Relaxed structures from a DFT study of interstitial H in amorphous Ga-Zn oxide (Ga:Zn = 2:1)

They can include metastable forms and reference structures, such as a clean host or a free molecule. Learned potentials proposed many of the starting structures, and made any amorphous part.

A periodic cell (Ga48HO96Zn24, charge +1), relaxed in r2SCAN:
169
Lattice="12.835 0 0 0 12.835 0 0 0 12.835" pbc="T T T"
Ga 5.023 2.222 0.05
Ga 8.83 8.223 0.024
O 1.128 12.8 0.03
Ga 10.95 3.14 0.238
O 9.355 3.908 0.198
O 1.397 9.967 0.245
O 3.737 8.287 0.4
O 6.775 2.576 0.489
H 10.096 5.709 0.533
O 11.552 12.08 0.543
O 8.995 0.353 0.653
Ga 1.935 1.42 0.726
O 2.989 5.449 0.696
O 9.288 9.9 0.671
O 5.671 6.009 0.873
O 10.785 6.302 0.9
Ga 3.241 9.985 0.875
O 0.678 7.032 1.023
Ga 0.226 11.143 1.12
O 3.655 1.764 1.189
Ga 7.572 1.194 1.529
Ga 4.092 6.869 1.495
O 8.542 7.132 1.497
O 6.191 0.026 1.613
O 11.951 9.678 1.788
Zn 10.629 0.381 1.977
O 11.109 2.505 1.983
Zn 1.637 5.547 2.031
Ga 6.878 6.673 2.083
Ga 0.103 8.214 2.293
Ga 10.207 10.012 2.304
O 1.072 1.684 2.41
O 5.558 7.896 2.568
O 3.614 10.615 2.584
O 0.054 4.762 2.673
Ga 10.081 6.86 2.671
O 0.963 11.588 2.785
O 8.18 2.236 2.886
Ga 12.676 2.986 2.898
O 5.03 3.872 2.862
Zn 3.761 2.365 3.038
O 9.842 11.655 2.956
Zn 5.028 12.071 2.965
O 3.182 6.375 3.11
Zn 9.676 3.388 3.186
O 1.549 8.68 3.305
Zn 6.818 3.557 3.363
O 11.805 7.276 3.388
O 9.566 8.643 3.379
O 7.323 5.524 3.453
O 10.211 5.251 3.632
Ga 0.547 0.319 3.651
Ga 2.127 10.387 3.69
O 11.57 0.608 3.865
O 4.473 0.828 3.907
Ga 4.104 4.969 3.976
Ga 5.667 9.045 3.98
O 6.15 10.821 4.022
O 2.741 3.685 4.12
Ga 12.111 5.683 4.315
Zn 2.084 7.313 4.558
Ga 10.178 12.032 4.735
O 12.614 3.097 4.76
O 7.077 8.093 4.896
Ga 8.723 8.962 5.002
O 0.986 5.702 5.114
Ga 6.802 6.223 5.079
O 6.677 2.838 5.201
O 9.671 3.089 5.209
O 4.325 9.017 5.211
O 1.351 0.554 5.253
Ga 5.441 1.441 5.326
Ga 1.377 3.858 5.305
O 5.009 5.887 5.314
O 8.681 10.792 5.331
O 2.131 10.624 5.462
Zn 11.256 1.884 5.578
Zn 9.671 4.973 5.626
Ga 6.967 11.396 5.596
O 11.513 11.261 5.696
O 9.511 0.596 5.819
Ga 8.22 2.03 5.867
O 6.835 0.37 5.976
O 11.311 5.82 6.088
Ga 2.881 0.69 6.268
O 7.97 5.563 6.323
Ga 3.931 10.524 6.258
O 4.258 12.331 6.301
O 4.064 2.143 6.373
O 2.485 7.36 6.438
Zn 4.407 7.484 6.42
O 9.588 8.42 6.481
Zn 0.174 12.293 6.517
O 12.588 8.56 6.697
Zn 11.048 9.731 6.75
Zn 1.471 9.3 6.94
O 5.995 10.618 7.033
O 1.847 3.935 7.069
O 11.908 0.973 7.232
Ga 1.93 5.803 7.313
Ga 11.961 6.993 7.363
Zn 9.981 0.008 7.606
O 8.085 2.868 7.672
O 3.077 10.084 7.847
Zn 5.706 12.467 7.849
O 1.963 0.513 7.89
Ga 7.476 4.652 7.896
Zn 9.01 7.306 7.851
O 5.545 7.487 7.947
Zn 4.72 3.007 7.974
O 0.513 11.041 8.029
O 5.693 4.61 8.334
O 0.484 6.253 8.393
Zn 5.984 9.285 8.441
Zn 1.87 2.481 8.461
O 10.434 10.991 8.452
O 8.002 12.575 8.548
O 10.79 7.547 8.707
Ga 2.297 11.618 8.66
O 5.925 1.445 8.75
O 3.014 6.015 8.816
O 8.263 5.977 8.925
Ga 11.881 1.392 9.025
Ga 7.815 1.577 9.026
Ga 4.832 6.131 8.978
O 10.06 1.336 9.145
O 4.151 12.253 9.294
Ga 12.081 11.04 9.357
O 3.486 2.56 9.472
O 0.208 2.696 9.544
O 7.744 9.69 9.507
Ga 8.811 11.176 9.457
Ga 4.49 1.125 9.957
Ga 1.448 6.517 10.001
O 12.316 12.709 10.171
O 5.106 9.417 10.332
Ga 11.284 7.945 10.397
O 1.981 11.011 10.41
O 12.245 9.607 10.56
Zn 8.212 6.551 10.728
O 2.146 8.097 10.669
Zn 3.928 10.964 10.734
O 8.095 2.024 10.812
O 4.891 6.427 10.8
O 1.667 4.905 10.907
O 9.575 11.813 11.039
Zn 9.712 0.958 11.056
Ga 0.447 3.508 11.138
O 12.584 6.839 11.062
Ga 6.767 9.546 11.11
Ga 1.205 9.567 11.221
Zn 3.996 8.06 11.303
O 7.324 4.939 11.423
O 9.804 7.598 11.423
O 5.045 0.872 11.663
O 11.375 1.778 11.89
O 7.261 7.984 11.915
Ga 12.356 0.202 11.995
O 4.622 3.786 11.952
Ga 5.672 5.338 12.02
Ga 7.938 3.349 12.062
O 7.102 11.047 12.108
Ga 2.874 4.295 12.158
O 1.707 2.801 12.352
O 12.2 4.331 12.394
O 4.114 11.085 12.605
Ga 8.8 11.513 12.682
Ga 12.369 6.165 12.752
Zn 5.645 12.163 12.757

A periodic cell (Ga48HO96Zn24, charge +1), relaxed in HSE06:
169
Lattice="12.835 0 0 0 12.835 0 0 0 12.835" pbc="T T T"
Ga 5.022 2.225 0.044
Ga 8.835 8.229 0.018
O 1.132 12.816 0.027
Ga 10.957 3.132 0.233
O 9.37 3.905 0.171
O 1.394 9.979 0.237
O 3.735 8.297 0.409
O 6.778 2.563 0.467
H 10.087 5.644 0.537
O 11.567 12.085 0.543
O 8.984 0.335 0.683
Ga 1.938 1.427 0.726
O 2.987 5.467 0.699
O 9.291 9.902 0.669
O 5.67 6.027 0.874
O 10.757 6.264 0.89
Ga 3.237 9.995 0.868
O 0.645 7.024 1.019
Ga 0.219 11.136 1.122
O 3.654 1.783 1.184
Ga 7.565 1.196 1.529
Ga 4.093 6.88 1.498
O 8.537 7.151 1.496
O 6.18 0.037 1.613
O 11.943 9.675 1.782
Zn 10.628 0.366 1.982
O 11.118 2.511 1.979
Zn 1.631 5.567 2.034
Ga 6.877 6.687 2.081
Ga 0.088 8.213 2.285
Ga 10.201 10.004 2.306
O 1.074 1.683 2.409
O 5.564 7.905 2.571
O 3.59 10.626 2.575
O 0.055 4.754 2.67
Ga 10.066 6.848 2.659
O 0.948 11.584 2.784
O 8.174 2.255 2.865
Ga 12.682 2.983 2.899
O 5.034 3.882 2.868
Zn 3.769 2.378 3.037
O 9.856 11.641 2.97
Zn 5.025 12.075 2.971
O 3.19 6.382 3.11
Zn 9.689 3.372 3.189
O 1.526 8.674 3.302
Zn 6.821 3.57 3.367
O 7.328 5.538 3.445
O 11.784 7.273 3.363
O 9.563 8.638 3.38
Ga 0.546 0.32 3.645
O 10.208 5.25 3.633
Ga 2.109 10.38 3.675
O 11.574 0.61 3.861
O 4.478 0.84 3.909
Ga 4.11 4.979 3.974
Ga 5.675 9.043 3.988
O 6.14 10.818 4.029
O 2.755 3.7 4.136
Ga 12.095 5.693 4.297
Zn 2.075 7.309 4.557
Ga 10.16 12.022 4.746
O 12.64 3.079 4.756
O 7.086 8.091 4.894
Ga 8.725 8.964 5
O 0.963 5.713 5.078
Ga 6.817 6.225 5.073
O 1.36 0.513 5.242
O 6.691 2.823 5.195
O 9.679 3.078 5.212
O 4.344 9.011 5.223
Ga 5.447 1.442 5.325
Ga 1.374 3.891 5.295
O 5.029 5.887 5.304
O 8.662 10.789 5.322
O 2.132 10.585 5.446
Zn 11.266 1.876 5.572
Zn 9.683 4.961 5.629
Ga 6.954 11.392 5.603
O 11.496 11.259 5.701
O 9.503 0.593 5.819
Ga 8.227 2.029 5.872
O 6.821 0.362 5.984
O 11.314 5.826 6.085
Ga 3.916 10.512 6.25
Ga 2.881 0.684 6.259
O 7.975 5.556 6.319
O 4.241 12.313 6.284
O 4.074 2.123 6.383
O 2.496 7.326 6.434
Zn 4.417 7.47 6.417
O 9.58 8.429 6.483
Zn 0.16 12.291 6.514
O 12.587 8.553 6.717
Zn 11.05 9.725 6.755
Zn 1.464 9.304 6.939
O 5.992 10.626 7.043
O 1.852 3.953 7.057
O 11.912 0.975 7.234
Ga 1.956 5.8 7.346
Ga 11.976 6.978 7.366
Zn 9.981 0.028 7.619
O 8.074 2.866 7.673
O 3.067 10.093 7.842
Zn 5.658 12.473 7.828
O 1.969 0.516 7.88
Ga 7.48 4.654 7.894
Zn 9.031 7.295 7.85
Zn 4.733 3.003 7.981
O 5.538 7.491 7.96
O 0.509 11.05 8.03
O 5.699 4.617 8.329
O 0.5 6.254 8.401
Zn 5.982 9.29 8.45
Zn 1.878 2.486 8.453
O 10.439 10.995 8.469
O 8.044 12.596 8.553
O 10.804 7.526 8.709
Ga 2.29 11.623 8.653
O 5.921 1.429 8.755
O 3.026 6.017 8.841
O 8.27 5.969 8.924
Ga 11.9 1.394 9.024
Ga 7.801 1.578 9.025
Ga 4.843 6.132 8.99
O 10.089 1.369 9.142
O 4.135 12.26 9.293
Ga 12.085 11.043 9.361
O 3.493 2.556 9.465
O 7.736 9.718 9.517
Ga 8.818 11.187 9.463
O 0.225 2.691 9.553
Ga 4.484 1.122 9.958
Ga 1.447 6.518 10.017
O 12.315 12.707 10.176
O 5.107 9.42 10.345
Ga 11.288 7.941 10.394
O 1.972 11.003 10.397
O 12.249 9.6 10.55
Zn 8.223 6.539 10.732
O 2.142 8.096 10.682
Zn 3.917 10.96 10.725
O 8.103 2.035 10.799
O 4.905 6.428 10.806
O 1.673 4.91 10.917
Zn 9.723 0.966 11.028
O 9.559 11.826 11.048
Ga 0.46 3.514 11.137
O 12.579 6.835 11.068
Ga 6.767 9.555 11.115
Ga 1.202 9.567 11.219
Zn 3.997 8.054 11.311
O 7.322 4.94 11.44
O 9.812 7.604 11.423
O 5.036 0.877 11.661
O 11.373 1.766 11.898
O 7.278 7.995 11.903
Ga 12.365 0.204 11.997
O 4.615 3.797 11.969
Ga 5.672 5.34 12.031
Ga 7.943 3.347 12.056
O 7.099 11.043 12.125
Ga 2.871 4.304 12.176
O 1.707 2.813 12.361
O 12.199 4.323 12.383
O 4.109 11.086 12.596
Ga 12.341 6.154 12.749
Ga 8.794 11.516 12.689
Zn 5.639 12.164 12.76

A periodic cell (Ga48HO96Zn24, charge -1), relaxed in r2SCAN:
169
Lattice="12.835 0 0 0 12.835 0 0 0 12.835" pbc="T T T"
O 1.177 12.753 0.043
Ga 9.126 8.023 0.06
O 1.38 9.92 0.224
Ga 10.853 3.224 0.283
O 3.761 8.247 0.373
O 6.817 2.473 0.464
O 11.568 12.113 0.511
O 8.954 0.278 0.619
O 2.983 5.452 0.643
O 9.361 9.845 0.609
Ga 1.936 1.399 0.749
O 10.81 7.268 0.841
Ga 3.227 9.936 0.839
O 5.647 5.939 0.879
O 0.671 7.012 1.003
O 3.692 1.696 1.149
O 9.346 4.063 1.065
Ga 0.268 11.183 1.094
Ga 4.068 6.825 1.487
Ga 7.55 1.049 1.565
O 8.491 7.056 1.554
O 6.134 12.773 1.561
Zn 1.577 5.515 1.937
O 12.018 9.789 1.886
Zn 10.628 0.363 1.962
O 11.114 2.375 1.968
Ga 6.855 6.607 2.093
Ga 0.05 8.207 2.246
Ga 10.226 10.023 2.257
O 1.117 1.66 2.458
O 0.014 4.704 2.625
Ga 10.114 6.906 2.597
O 5.511 7.813 2.574
O 3.624 10.527 2.557
O 4.984 3.815 2.823
O 1.052 11.611 2.757
O 8.089 2.085 2.947
Ga 12.641 2.925 2.883
O 9.809 11.659 2.937
Zn 4.991 12.006 2.931
Zn 3.713 2.312 3.008
Zn 9.555 3.439 3.002
O 3.138 6.31 3.084
O 1.543 8.628 3.256
Zn 6.754 3.458 3.376
O 11.84 7.283 3.434
O 9.588 8.668 3.353
O 7.252 5.418 3.461
O 10.219 5.291 3.586
Ga 2.116 10.324 3.647
Ga 0.565 0.285 3.677
O 11.59 0.543 3.894
O 4.433 0.768 3.861
Ga 4.071 4.919 3.947
Ga 5.645 8.99 3.955
O 6.124 10.763 4.001
O 2.723 3.633 4.128
Ga 12.079 5.65 4.269
Zn 2.023 7.257 4.523
Ga 10.155 11.993 4.73
O 12.6 3.049 4.75
O 7.069 8.03 4.849
Ga 8.717 8.919 4.957
O 9.591 3.061 5.097
O 0.946 5.658 5.082
Ga 6.776 6.162 5.071
O 6.581 2.809 5.22
O 4.306 8.96 5.189
O 1.3 0.484 5.315
Ga 5.37 1.379 5.301
Ga 1.349 3.832 5.299
O 4.978 5.83 5.3
O 8.656 10.745 5.308
O 2.109 10.547 5.421
Zn 11.195 1.863 5.531
Zn 9.638 4.933 5.525
Ga 6.949 11.343 5.573
O 11.479 11.173 5.661
O 9.501 0.579 5.799
Ga 8.163 1.977 5.799
O 6.8 0.319 5.857
O 11.289 5.738 6.065
Ga 3.882 10.462 6.228
Ga 2.811 0.655 6.333
O 3.981 2.103 6.322
O 7.96 5.526 6.323
O 4.186 12.281 6.284
O 2.466 7.297 6.414
Zn 4.383 7.432 6.389
O 9.524 8.367 6.466
Zn 0.045 12.264 6.514
O 12.552 8.528 6.679
Zn 10.982 9.685 6.774
Zn 1.419 9.281 6.91
O 5.944 10.542 6.996
O 1.843 3.915 7.065
O 11.86 0.975 7.25
Ga 1.945 5.77 7.342
Ga 11.969 6.922 7.295
O 8.001 2.739 7.63
Zn 9.894 0.166 7.675
Zn 8.984 7.152 7.784
O 3.024 10.042 7.823
Zn 5.595 12.342 7.797
Zn 4.627 2.976 7.913
Ga 7.457 4.522 7.857
O 5.524 7.444 7.916
O 1.966 0.52 7.984
O 0.477 11.044 8.02
O 5.662 4.539 8.29
O 0.485 6.235 8.384
O 10.434 10.946 8.437
O 7.994 12.469 8.362
Zn 1.819 2.539 8.548
Zn 6.006 9.227 8.45
O 5.725 1.32 8.568
O 10.77 7.439 8.607
Ga 2.248 11.573 8.668
O 3.018 5.941 8.852
O 8.21 5.855 8.921
Ga 4.839 6.073 8.945
Ga 11.935 1.384 9.07
Ga 7.531 1.471 9.082
O 10.148 1.386 9.26
O 4.101 12.157 9.305
Ga 8.776 11.116 9.363
Ga 12.05 11.055 9.367
O 3.471 2.559 9.496
O 7.725 9.618 9.494
O 0.199 2.735 9.602
Ga 4.398 1.054 9.909
Ga 1.386 6.442 10.045
O 12.364 12.693 10.204
Ga 11.279 7.926 10.264
O 5.153 9.33 10.362
O 1.971 10.911 10.398
O 12.232 9.579 10.505
Zn 8.159 6.567 10.68
O 2.156 8.025 10.66
Zn 3.917 10.834 10.713
Zn 9.03 0.936 10.821
H 9.656 3.178 10.784
O 4.996 6.397 10.757
O 1.565 4.825 10.924
O 12.581 6.91 11.047
O 9.477 11.822 10.958
O 9.778 7.575 11.206
Ga 6.834 9.426 11.16
Ga 1.173 9.48 11.208
Ga 0.282 3.428 11.338
Zn 4 7.98 11.282
O 5.071 0.851 11.589
O 7.418 4.93 11.595
O 9.46 2.807 11.659
O 4.622 3.769 11.935
Ga 12.389 0.269 12.007
Ga 5.689 5.303 12.017
O 7.391 7.913 11.988
O 11.954 2.037 12.084
Ga 2.852 4.279 12.119
O 7.093 10.969 12.112
O 11.956 4.551 12.411
O 1.701 2.854 12.482
O 4.075 11.067 12.579
Ga 8.816 11.432 12.635
Ga 8.078 3.663 12.68
Zn 5.637 12.11 12.674
Ga 5.037 2.188 12.829
Ga 12.157 6.372 12.768

A periodic cell (Ga48HO96Zn24, charge -1), relaxed in HSE06:
169
Lattice="12.835 0 0 0 12.835 0 0 0 12.835" pbc="T T T"
O 1.185 12.765 0.045
Ga 9.125 8.027 0.058
O 1.38 9.932 0.215
Ga 10.861 3.226 0.277
O 6.82 2.465 0.44
O 3.758 8.252 0.382
O 11.585 12.126 0.513
O 8.945 0.26 0.636
O 2.981 5.463 0.645
O 9.361 9.845 0.613
Ga 1.939 1.408 0.752
O 10.797 7.255 0.835
Ga 3.224 9.943 0.831
O 5.646 5.953 0.877
O 9.35 4.055 1.042
O 0.652 7.01 1.005
O 3.691 1.715 1.144
Ga 0.266 11.182 1.094
Ga 4.069 6.83 1.489
Ga 7.543 1.053 1.556
O 8.485 7.073 1.557
O 6.129 12.78 1.561
Zn 1.573 5.53 1.941
O 12.012 9.784 1.871
Zn 10.629 0.358 1.966
O 11.122 2.382 1.963
Ga 6.854 6.613 2.091
Ga 0.041 8.208 2.243
Ga 10.226 10.019 2.259
O 1.116 1.658 2.458
O 3.6 10.542 2.545
O 0.017 4.695 2.63
Ga 10.106 6.908 2.59
O 5.515 7.816 2.578
O 4.986 3.825 2.829
O 1.031 11.607 2.76
O 8.084 2.102 2.921
Ga 12.643 2.921 2.887
O 9.826 11.651 2.948
Zn 4.991 12.007 2.934
Zn 3.725 2.321 3.009
Zn 9.562 3.439 2.983
O 3.146 6.314 3.084
O 1.527 8.627 3.257
Zn 6.753 3.464 3.382
O 11.828 7.284 3.421
O 9.589 8.668 3.355
O 7.254 5.425 3.455
O 10.218 5.295 3.579
Ga 2.102 10.321 3.634
Ga 0.56 0.287 3.676
O 11.592 0.55 3.893
O 4.441 0.775 3.861
Ga 4.075 4.926 3.947
Ga 5.654 8.983 3.962
O 6.116 10.756 4.004
O 2.736 3.643 4.144
Ga 12.07 5.659 4.255
Zn 2.02 7.255 4.523
O 12.622 3.033 4.75
Ga 10.139 11.991 4.74
O 7.08 8.028 4.845
Ga 8.721 8.922 4.956
O 9.594 3.058 5.095
O 0.93 5.664 5.057
Ga 6.789 6.163 5.064
O 6.589 2.787 5.213
O 4.325 8.955 5.201
O 1.304 0.454 5.309
Ga 5.373 1.37 5.303
Ga 1.348 3.854 5.292
O 4.995 5.831 5.29
O 8.64 10.744 5.297
O 2.115 10.518 5.406
Zn 11.197 1.863 5.525
Zn 9.647 4.926 5.521
Ga 6.937 11.336 5.577
O 11.462 11.183 5.673
O 9.491 0.582 5.798
Ga 8.168 1.984 5.806
O 6.785 0.305 5.872
O 11.291 5.746 6.059
Ga 3.874 10.452 6.223
Ga 2.809 0.648 6.325
O 3.989 2.084 6.329
O 7.964 5.521 6.317
O 4.172 12.266 6.268
O 2.475 7.268 6.41
Zn 4.39 7.42 6.387
O 9.519 8.379 6.469
Zn 0.03 12.275 6.523
O 12.55 8.524 6.695
Zn 10.984 9.686 6.784
Zn 1.409 9.294 6.905
O 5.94 10.546 7.003
O 1.843 3.927 7.056
O 11.848 0.981 7.262
Ga 11.98 6.914 7.297
Ga 1.961 5.767 7.364
O 7.994 2.746 7.629
Zn 9.892 0.185 7.685
Zn 9.002 7.149 7.785
O 3.014 10.052 7.816
Zn 5.566 12.35 7.78
Zn 4.639 2.969 7.92
Ga 7.459 4.529 7.856
O 5.514 7.444 7.928
O 1.963 0.517 7.972
O 0.471 11.053 8.025
O 5.666 4.545 8.284
O 0.496 6.236 8.388
O 8.023 12.476 8.369
Zn 1.819 2.538 8.541
Zn 6.005 9.227 8.456
O 10.44 10.939 8.459
O 5.727 1.312 8.576
O 10.783 7.424 8.609
Ga 2.242 11.577 8.662
O 3.025 5.941 8.867
O 8.214 5.853 8.917
Ga 4.844 6.071 8.954
Ga 11.934 1.39 9.08
Ga 7.53 1.471 9.082
O 10.153 1.413 9.271
O 4.089 12.163 9.301
Ga 8.781 11.117 9.367
Ga 12.054 11.057 9.376
O 3.473 2.547 9.487
O 7.717 9.633 9.5
O 0.206 2.73 9.608
Ga 4.399 1.05 9.909
Ga 1.384 6.442 10.055
O 12.353 12.695 10.212
Ga 11.282 7.923 10.263
O 5.152 9.328 10.37
O 1.964 10.905 10.386
O 12.238 9.573 10.5
Zn 8.177 6.551 10.687
O 2.152 8.022 10.671
Zn 3.91 10.831 10.7
Zn 9.033 0.926 10.821
H 9.672 3.135 10.767
O 5 6.391 10.763
O 1.569 4.828 10.932
O 12.579 6.909 11.049
O 9.462 11.815 10.969
O 9.786 7.577 11.207
Ga 6.832 9.427 11.161
Ga 1.173 9.48 11.205
Ga 0.288 3.431 11.339
Zn 4.001 7.972 11.29
O 5.062 0.853 11.588
O 7.414 4.928 11.604
O 9.473 2.803 11.653
O 4.615 3.776 11.947
Ga 12.404 0.278 12.011
Ga 5.688 5.301 12.024
O 7.405 7.919 11.978
O 11.965 2.041 12.085
Ga 2.848 4.285 12.133
O 7.087 10.959 12.125
O 11.96 4.551 12.407
O 1.7 2.863 12.489
O 4.074 11.059 12.566
Ga 8.804 11.425 12.642
Ga 8.087 3.648 12.659
Zn 5.63 12.107 12.679
Ga 5.037 2.19 12.821
Ga 12.148 6.37 12.765

A periodic cell (Ga48HO96Zn24, charge -1), relaxed in r2SCAN:
169
Lattice="12.835 0 0 0 12.835 0 0 0 12.835" pbc="T T T"
Ga 9.15 8.016 0.05
Ga 5.014 2.197 0.069
Ga 10.903 3.063 0.131
O 1.262 12.756 0.068
O 1.387 9.942 0.238
O 3.749 8.264 0.406
O 6.766 2.502 0.535
O 9.284 3.879 0.518
O 11.622 12.176 0.527
O 9.365 9.819 0.649
O 3.02 5.463 0.668
Ga 1.941 1.453 0.763
O 10.828 7.244 0.813
O 8.869 0.124 0.892
O 5.665 5.976 0.89
Ga 3.223 9.954 0.871
O 0.683 6.993 0.982
Ga 0.276 11.195 1.128
O 3.678 1.723 1.232
Ga 4.086 6.843 1.506
O 8.516 7.042 1.541
O 6.068 0.015 1.649
Ga 7.505 1.116 1.626
O 11.096 2.435 1.922
Zn 1.603 5.515 1.934
O 12.036 9.769 1.865
Zn 10.602 0.377 1.987
Ga 6.873 6.639 2.093
Ga 0.071 8.19 2.222
Ga 10.257 9.999 2.28
O 1.07 1.692 2.447
Zn 9.496 3.595 2.599
O 0.045 4.723 2.643
Ga 10.132 6.912 2.575
O 5.533 7.849 2.594
O 3.607 10.555 2.591
O 1.021 11.627 2.803
O 8.158 2.219 2.924
Ga 12.594 2.95 2.886
O 5.014 3.848 2.884
O 9.93 11.62 3
Zn 4.948 12.04 2.995
Zn 3.751 2.342 3.066
O 3.15 6.336 3.104
O 1.534 8.649 3.268
Zn 6.791 3.521 3.418
O 11.846 7.266 3.411
O 9.598 8.651 3.368
O 10.2 5.234 3.46
O 7.275 5.476 3.481
Ga 0.556 0.33 3.689
Ga 2.099 10.345 3.68
O 11.585 0.612 3.923
O 4.425 0.797 3.961
Ga 4.084 4.958 3.982
Ga 5.654 9.027 3.976
O 6.119 10.806 4.038
O 2.75 3.656 4.163
Ga 12.11 5.639 4.249
Zn 2.031 7.283 4.534
O 12.596 3.107 4.753
Ga 10.193 12.026 4.77
O 7.079 8.085 4.879
Ga 8.731 8.957 4.963
O 0.963 5.683 5.113
Ga 6.784 6.222 5.084
O 6.643 2.805 5.246
O 9.646 3.071 5.241
O 4.335 9 5.231
O 1.332 0.553 5.309
Ga 1.358 3.848 5.305
O 4.993 5.876 5.327
O 8.665 10.779 5.32
Ga 5.417 1.405 5.365
Zn 9.63 4.94 5.445
O 2.132 10.589 5.451
Zn 11.209 1.919 5.569
Ga 6.956 11.363 5.609
O 11.506 11.255 5.757
O 9.485 0.565 5.857
Ga 8.231 2.03 5.851
O 6.803 0.327 5.998
O 11.263 5.804 5.988
Ga 2.855 0.687 6.324
O 7.98 5.565 6.305
Ga 3.912 10.498 6.266
O 4.217 12.305 6.345
O 4.047 2.123 6.407
O 2.483 7.335 6.418
Zn 4.398 7.47 6.432
O 9.559 8.426 6.466
O 12.591 8.545 6.627
Zn 0.122 12.335 6.564
Zn 11.033 9.702 6.768
Zn 1.45 9.3 6.926
O 1.865 3.93 7.064
O 5.987 10.594 7.06
Ga 11.991 6.945 7.248
O 11.868 1.014 7.274
Ga 1.957 5.789 7.321
Zn 9.968 0.081 7.679
O 8.052 2.843 7.683
Zn 9.028 7.232 7.792
Ga 7.48 4.629 7.87
O 3.051 10.063 7.855
Zn 5.663 12.435 7.851
O 1.958 0.52 7.955
Zn 4.691 3.004 7.996
O 5.537 7.483 7.96
O 0.499 11.048 8.037
O 5.692 4.596 8.317
O 0.492 6.255 8.356
Zn 1.849 2.535 8.522
Zn 6.013 9.269 8.492
O 10.414 11.012 8.493
O 10.827 7.513 8.578
O 8.018 12.612 8.594
O 5.851 1.407 8.73
Ga 2.283 11.602 8.68
O 3.026 5.988 8.833
O 8.242 5.952 8.906
Ga 7.704 1.6 9.043
Ga 4.844 6.114 8.987
Ga 11.914 1.463 9.074
O 10.101 1.383 9.253
O 4.139 12.212 9.32
Ga 12.07 11.077 9.372
O 3.481 2.557 9.51
O 0.213 2.803 9.54
O 7.724 9.697 9.548
Ga 8.789 11.179 9.495
Ga 4.451 1.093 9.979
Ga 1.405 6.481 10.019
O 12.335 12.732 10.191
Ga 11.31 7.942 10.26
O 5.151 9.346 10.393
O 1.989 10.972 10.42
O 12.254 9.606 10.512
Zn 8.2 6.54 10.711
O 2.16 8.067 10.654
Zn 3.946 10.887 10.735
O 7.929 2.081 10.797
O 4.937 6.387 10.81
O 1.635 4.876 10.913
O 12.592 6.898 11.03
Zn 9.573 0.954 11.058
O 9.491 11.823 11.09
O 9.788 7.626 11.177
Ga 6.826 9.43 11.201
Ga 1.196 9.525 11.216
Ga 0.385 3.474 11.291
Zn 3.993 8.001 11.318
O 7.402 4.906 11.489
O 5.02 0.844 11.677
Ga 12.507 0.254 12.002
O 12.171 2.039 11.995
O 4.667 3.771 11.957
Ga 5.736 5.311 12.041
O 7.403 7.909 12
Ga 2.92 4.327 12.111
Ga 7.976 3.31 12.179
O 7.058 10.966 12.175
H 9.902 1.76 12.39
O 11.998 4.505 12.387
O 1.798 2.884 12.451
O 4.09 11.057 12.606
Ga 12.17 6.326 12.748
Ga 8.76 11.411 12.74
Zn 5.624 12.127 12.774
